Relaxed structures from a DFT study of SiI3CH3 adsorbed on Si-terminated tetragonal WSi2(112)

They can include metastable forms and reference structures, such as a clean host or a free molecule. Learned potentials proposed many of the starting structures, and made any amorphous part.

A slab (CH3I3Si61W24), relaxed in rev-vdW-DF2 with the first 48 atoms held:
92
Lattice="12.8777 0 0 -3.2607 9.6582 0 0 0 27.5" pbc="T T F"
Si 3.079 3.092 6
Si 9.518 3.092 6
Si -0.154 6.311 6
Si 6.285 6.311 6
Si 3.051 9.531 6
Si 9.49 9.531 6
Si 5.51 2.3 6.67
Si 11.949 2.3 6.67
Si 2.276 5.519 6.67
Si 8.715 5.519 6.67
Si -0.957 8.739 6.67
Si 5.482 8.739 6.67
W 1.479 1.485 7.322
W 7.918 1.485 7.322
W 4.685 4.705 7.322
W 11.124 4.705 7.322
W 1.451 7.924 7.322
W 7.89 7.924 7.322
Si 3.887 0.671 7.973
Si 10.326 0.671 7.973
Si 0.654 3.89 7.973
Si 7.093 3.89 7.973
Si 3.86 7.109 7.973
Si 10.299 7.109 7.973
Si 3.085 3.098 8.643
Si 9.524 3.098 8.643
Si -0.148 6.317 8.643
Si 6.29 6.317 8.643
Si 3.057 9.537 8.643
Si 9.496 9.537 8.643
W 5.493 2.283 9.294
W 11.932 2.283 9.294
W 2.26 5.503 9.294
W 8.699 5.503 9.294
W -0.973 8.722 9.294
W 5.465 8.722 9.294
Si 1.462 1.468 9.946
Si 7.901 1.468 9.946
Si 4.668 4.688 9.946
Si 11.107 4.688 9.946
Si 1.435 7.907 9.946
Si 7.874 7.907 9.946
Si 3.893 0.676 10.616
Si 10.332 0.676 10.616
Si 0.66 3.896 10.616
Si 7.099 3.896 10.616
Si 3.866 7.115 10.616
Si 10.304 7.115 10.616
W 3.077 3.088 11.27
W 9.516 3.09 11.27
W -0.159 6.309 11.268
W 6.285 6.307 11.279
W 3.048 9.531 11.273
W 9.488 9.527 11.271
Si 5.506 2.296 11.89
Si 11.945 2.301 11.88
Si 2.265 5.521 11.863
Si 8.712 5.514 11.885
Si -0.96 8.735 11.888
Si 5.474 8.747 11.851
Si 7.887 7.893 12.747
Si 1.464 1.452 12.762
Si 7.9 1.458 12.769
Si 4.673 4.671 12.757
Si 11.109 4.674 12.764
Si 1.431 7.894 12.773
W 3.917 0.702 13.179
W 10.357 0.702 13.177
W 0.684 3.923 13.182
W 7.124 3.92 13.182
W 3.89 7.144 13.164
W 10.326 7.142 13.182
Si 3.092 3.043 13.884
Si 9.527 3.05 13.886
Si -0.15 6.276 13.883
Si 6.287 6.256 13.9
Si 3.055 9.485 13.894
Si 9.498 9.49 13.887
Si 2.493 5.427 14.339
Si 5.697 8.63 14.323
Si -0.732 2.213 14.386
Si 5.707 2.207 14.415
Si 8.908 5.436 14.396
Si -0.774 8.666 14.412
I 1.651 7.702 17.249
I 4.602 4.864 17.272
I 5.512 8.763 17.52
Si 3.836 7.03 18.18
C 3.762 6.959 20.044
H 3.029 6.198 20.348
H 4.749 6.692 20.447
H 3.455 7.936 20.442

A slab (CH3I3Si61W24), relaxed in rev-vdW-DF2 with the first 48 atoms held:
92
Lattice="12.8777 0 0 -3.2607 9.6582 0 0 0 27.5" pbc="T T F"
Si 3.079 3.092 6
Si 9.518 3.092 6
Si -0.154 6.311 6
Si 6.285 6.311 6
Si 3.051 9.531 6
Si 9.49 9.531 6
Si 5.51 2.3 6.67
Si 11.949 2.3 6.67
Si 2.276 5.519 6.67
Si 8.715 5.519 6.67
Si -0.957 8.739 6.67
Si 5.482 8.739 6.67
W 1.479 1.485 7.322
W 7.918 1.485 7.322
W 4.685 4.705 7.322
W 11.124 4.705 7.322
W 1.451 7.924 7.322
W 7.89 7.924 7.322
Si 3.887 0.671 7.973
Si 10.326 0.671 7.973
Si 0.654 3.89 7.973
Si 7.093 3.89 7.973
Si 3.86 7.109 7.973
Si 10.299 7.109 7.973
Si 3.085 3.098 8.643
Si 9.524 3.098 8.643
Si -0.148 6.317 8.643
Si 6.29 6.317 8.643
Si 3.057 9.537 8.643
Si 9.496 9.537 8.643
W 5.493 2.283 9.294
W 11.932 2.283 9.294
W 2.26 5.503 9.294
W 8.699 5.503 9.294
W -0.973 8.722 9.294
W 5.465 8.722 9.294
Si 1.462 1.468 9.946
Si 7.901 1.468 9.946
Si 4.668 4.688 9.946
Si 11.107 4.688 9.946
Si 1.435 7.907 9.946
Si 7.874 7.907 9.946
Si 3.893 0.676 10.616
Si 10.332 0.676 10.616
Si 0.66 3.896 10.616
Si 7.099 3.896 10.616
Si 3.866 7.115 10.616
Si 10.304 7.115 10.616
W 3.076 3.09 11.269
W 9.518 3.089 11.278
W -0.156 6.308 11.268
W 6.282 6.311 11.274
W 3.049 9.528 11.27
W 9.487 9.529 11.268
Si 5.502 2.298 11.882
Si 11.945 2.296 11.888
Si 2.272 5.518 11.885
Si 8.707 5.523 11.865
Si -0.96 8.739 11.88
Si 5.477 8.738 11.885
Si 1.466 1.457 12.763
Si 7.902 1.454 12.76
Si 4.668 4.674 12.764
Si 11.119 4.676 12.754
Si 1.438 7.894 12.765
Si 7.876 7.898 12.765
W 3.917 0.703 13.18
W 10.357 0.703 13.183
W 0.684 3.923 13.181
W 7.119 3.921 13.167
W 3.889 7.143 13.181
W 10.331 7.146 13.168
Si 9.517 3.044 13.897
Si 3.089 3.054 13.885
Si -0.148 6.275 13.884
Si 6.294 6.263 13.891
Si 3.061 9.492 13.887
Si 9.502 9.489 13.883
Si -0.732 2.214 14.404
Si 5.715 2.218 14.392
Si 2.466 5.441 14.399
Si 8.93 5.423 14.352
Si 5.686 8.648 14.396
Si -0.77 8.659 14.387
I -1.049 5.516 17.349
I 7.899 4.835 17.516
I 9.218 8.623 17.518
Si 9.71 6.34 18.304
C 9.787 6.308 20.168
H 9.989 5.284 20.512
H -2.285 6.971 20.512
H 8.831 6.652 20.585

A slab (CH3I3Si61W24), relaxed in rev-vdW-DF2 with the first 48 atoms held:
92
Lattice="12.8777 0 0 -3.2607 9.6582 0 0 0 27.5" pbc="T T F"
Si 3.079 3.092 6
Si 9.518 3.092 6
Si -0.154 6.311 6
Si 6.285 6.311 6
Si 3.051 9.531 6
Si 9.49 9.531 6
Si 5.51 2.3 6.67
Si 11.949 2.3 6.67
Si 2.276 5.519 6.67
Si 8.715 5.519 6.67
Si -0.957 8.739 6.67
Si 5.482 8.739 6.67
W 1.479 1.485 7.322
W 7.918 1.485 7.322
W 4.685 4.705 7.322
W 11.124 4.705 7.322
W 1.451 7.924 7.322
W 7.89 7.924 7.322
Si 3.887 0.671 7.973
Si 10.326 0.671 7.973
Si 0.654 3.89 7.973
Si 7.093 3.89 7.973
Si 3.86 7.109 7.973
Si 10.299 7.109 7.973
Si 3.085 3.098 8.643
Si 9.524 3.098 8.643
Si -0.148 6.317 8.643
Si 6.29 6.317 8.643
Si 3.057 9.537 8.643
Si 9.496 9.537 8.643
W 5.493 2.283 9.294
W 11.932 2.283 9.294
W 2.26 5.503 9.294
W 8.699 5.503 9.294
W -0.973 8.722 9.294
W 5.465 8.722 9.294
Si 1.462 1.468 9.946
Si 7.901 1.468 9.946
Si 4.668 4.688 9.946
Si 11.107 4.688 9.946
Si 1.435 7.907 9.946
Si 7.874 7.907 9.946
Si 3.893 0.676 10.616
Si 10.332 0.676 10.616
Si 0.66 3.896 10.616
Si 7.099 3.896 10.616
Si 3.866 7.115 10.616
Si 10.304 7.115 10.616
W 3.077 3.087 11.271
W 9.514 3.091 11.274
W -0.157 6.31 11.271
W 6.283 6.307 11.271
W 3.048 9.528 11.272
W 9.491 9.527 11.282
Si 11.938 2.309 11.847
Si 5.504 2.298 11.883
Si 2.273 5.522 11.879
Si 8.711 5.515 11.89
Si -0.959 8.732 11.884
Si 5.469 8.739 11.868
Si 1.479 1.454 12.741
Si 7.9 1.453 12.764
Si 4.669 4.67 12.761
Si 11.107 4.676 12.772
Si 1.437 7.892 12.763
Si 7.881 7.89 12.75
W 3.914 0.703 13.181
W 10.354 0.706 13.169
W 0.687 3.921 13.176
W 7.123 3.922 13.182
W 3.889 7.14 13.182
W 10.33 7.14 13.18
Si 3.087 3.047 13.888
Si 9.524 3.046 13.891
Si -0.144 6.266 13.887
Si 6.297 6.256 13.885
Si 3.057 9.487 13.89
Si 9.492 9.468 13.902
Si -0.69 2.174 14.321
Si 5.727 8.621 14.343
Si 5.709 2.213 14.396
Si 2.481 5.425 14.383
Si 8.925 5.423 14.416
Si -0.758 8.65 14.393
H 8.811 1.08 16.504
I 8.081 8.044 17.239
I 12.086 2.322 17.357
C 8.818 0.96 17.6
H 8.115 0.161 17.879
H 8.505 1.902 18.073
Si 10.535 0.521 18.174
I 10.642 0.487 20.63

A slab (CH3I3Si61W24), relaxed in rev-vdW-DF2 with the first 48 atoms held:
92
Lattice="12.8777 0 0 -3.2607 9.6582 0 0 0 27.5" pbc="T T F"
Si 3.079 3.092 6
Si 9.518 3.092 6
Si -0.154 6.311 6
Si 6.285 6.311 6
Si 3.051 9.531 6
Si 9.49 9.531 6
Si 5.51 2.3 6.67
Si 11.949 2.3 6.67
Si 2.276 5.519 6.67
Si 8.715 5.519 6.67
Si -0.957 8.739 6.67
Si 5.482 8.739 6.67
W 1.479 1.485 7.322
W 7.918 1.485 7.322
W 4.685 4.705 7.322
W 11.124 4.705 7.322
W 1.451 7.924 7.322
W 7.89 7.924 7.322
Si 3.887 0.671 7.973
Si 10.326 0.671 7.973
Si 0.654 3.89 7.973
Si 7.093 3.89 7.973
Si 3.86 7.109 7.973
Si 10.299 7.109 7.973
Si 3.085 3.098 8.643
Si 9.524 3.098 8.643
Si -0.148 6.317 8.643
Si 6.29 6.317 8.643
Si 3.057 9.537 8.643
Si 9.496 9.537 8.643
W 5.493 2.283 9.294
W 11.932 2.283 9.294
W 2.26 5.503 9.294
W 8.699 5.503 9.294
W -0.973 8.722 9.294
W 5.465 8.722 9.294
Si 1.462 1.468 9.946
Si 7.901 1.468 9.946
Si 4.668 4.688 9.946
Si 11.107 4.688 9.946
Si 1.435 7.907 9.946
Si 7.874 7.907 9.946
Si 3.893 0.676 10.616
Si 10.332 0.676 10.616
Si 0.66 3.896 10.616
Si 7.099 3.896 10.616
Si 3.866 7.115 10.616
Si 10.304 7.115 10.616
W 3.076 3.091 11.274
W 9.516 3.088 11.268
W -0.156 6.308 11.27
W 6.281 6.31 11.267
W 3.052 9.528 11.277
W 9.488 9.528 11.269
Si 5.502 2.303 11.866
Si 11.944 2.298 11.885
Si 2.271 5.518 11.885
Si 8.712 5.52 11.88
Si -0.965 8.737 11.882
Si 5.479 8.735 11.888
Si 1.462 1.455 12.764
Si 7.913 1.457 12.754
Si 4.671 4.679 12.765
Si 11.11 4.675 12.765
Si 1.435 7.893 12.76
Si 7.877 7.896 12.764
W 3.914 0.701 13.166
W 10.356 0.703 13.181
W 0.684 3.923 13.181
W 7.125 3.927 13.168
W 3.891 7.142 13.182
W 10.328 7.142 13.18
Si 3.088 3.044 13.892
Si 9.524 3.056 13.884
Si -0.145 6.273 13.886
Si 6.296 6.271 13.883
Si 3.05 9.484 13.896
Si 9.5 9.493 13.884
Si -0.741 2.222 14.399
Si 5.721 2.206 14.353
Si 2.479 5.43 14.395
Si 8.899 5.442 14.388
Si -0.753 8.657 14.392
Si 5.675 8.657 14.405
I 8.602 2.423 17.394
I 4.704 1.561 17.523
I 5.843 5.404 17.471
Si 6.433 3.161 18.305
C 6.488 3.167 20.17
H 6.731 2.16 20.537
H 7.257 3.874 20.512
H 5.511 3.475 20.569

A slab (CH3I3Si61W24), relaxed in rev-vdW-DF2 with the first 48 atoms held:
92
Lattice="12.8777 0 0 -3.2607 9.6582 0 0 0 27.5" pbc="T T F"
Si 3.079 3.092 6
Si 9.518 3.092 6
Si -0.154 6.311 6
Si 6.285 6.311 6
Si 3.051 9.531 6
Si 9.49 9.531 6
Si 5.51 2.3 6.67
Si 11.949 2.3 6.67
Si 2.276 5.519 6.67
Si 8.715 5.519 6.67
Si -0.957 8.739 6.67
Si 5.482 8.739 6.67
W 1.479 1.485 7.322
W 7.918 1.485 7.322
W 4.685 4.705 7.322
W 11.124 4.705 7.322
W 1.451 7.924 7.322
W 7.89 7.924 7.322
Si 3.887 0.671 7.973
Si 10.326 0.671 7.973
Si 0.654 3.89 7.973
Si 7.093 3.89 7.973
Si 3.86 7.109 7.973
Si 10.299 7.109 7.973
Si 3.085 3.098 8.643
Si 9.524 3.098 8.643
Si -0.148 6.317 8.643
Si 6.29 6.317 8.643
Si 3.057 9.537 8.643
Si 9.496 9.537 8.643
W 5.493 2.283 9.294
W 11.932 2.283 9.294
W 2.26 5.503 9.294
W 8.699 5.503 9.294
W -0.973 8.722 9.294
W 5.465 8.722 9.294
Si 1.462 1.468 9.946
Si 7.901 1.468 9.946
Si 4.668 4.688 9.946
Si 11.107 4.688 9.946
Si 1.435 7.907 9.946
Si 7.874 7.907 9.946
Si 3.893 0.676 10.616
Si 10.332 0.676 10.616
Si 0.66 3.896 10.616
Si 7.099 3.896 10.616
Si 3.866 7.115 10.616
Si 10.304 7.115 10.616
W 3.077 3.088 11.27
W 9.516 3.09 11.27
W -0.159 6.309 11.268
W 6.285 6.307 11.28
W 3.048 9.531 11.273
W 9.489 9.527 11.271
Si 5.505 2.296 11.89
Si 11.945 2.301 11.88
Si 2.265 5.521 11.863
Si 8.713 5.514 11.885
Si -0.96 8.736 11.888
Si 5.474 8.747 11.85
Si 7.887 7.893 12.746
Si 1.464 1.452 12.762
Si 7.9 1.458 12.769
Si 4.673 4.671 12.757
Si 11.109 4.675 12.764
Si 1.431 7.894 12.772
W 3.917 0.702 13.179
W 10.357 0.702 13.177
W 0.683 3.923 13.182
W 7.124 3.92 13.182
W 3.89 7.144 13.164
W 10.326 7.142 13.182
Si 3.092 3.043 13.884
Si 9.527 3.05 13.886
Si -0.15 6.276 13.883
Si 6.288 6.255 13.9
Si 3.055 9.485 13.894
Si 9.499 9.49 13.887
Si 2.494 5.426 14.339
Si 5.697 8.63 14.323
Si -0.732 2.213 14.386
Si 5.708 2.207 14.415
Si 8.907 5.436 14.396
Si -0.773 8.665 14.412
I 4.618 4.864 17.265
I 1.661 7.696 17.259
I 5.519 8.767 17.517
Si 3.851 7.027 18.18
C 3.787 6.952 20.045
H 3.059 6.187 20.352
H 4.777 6.69 20.442
H 3.477 7.927 20.447
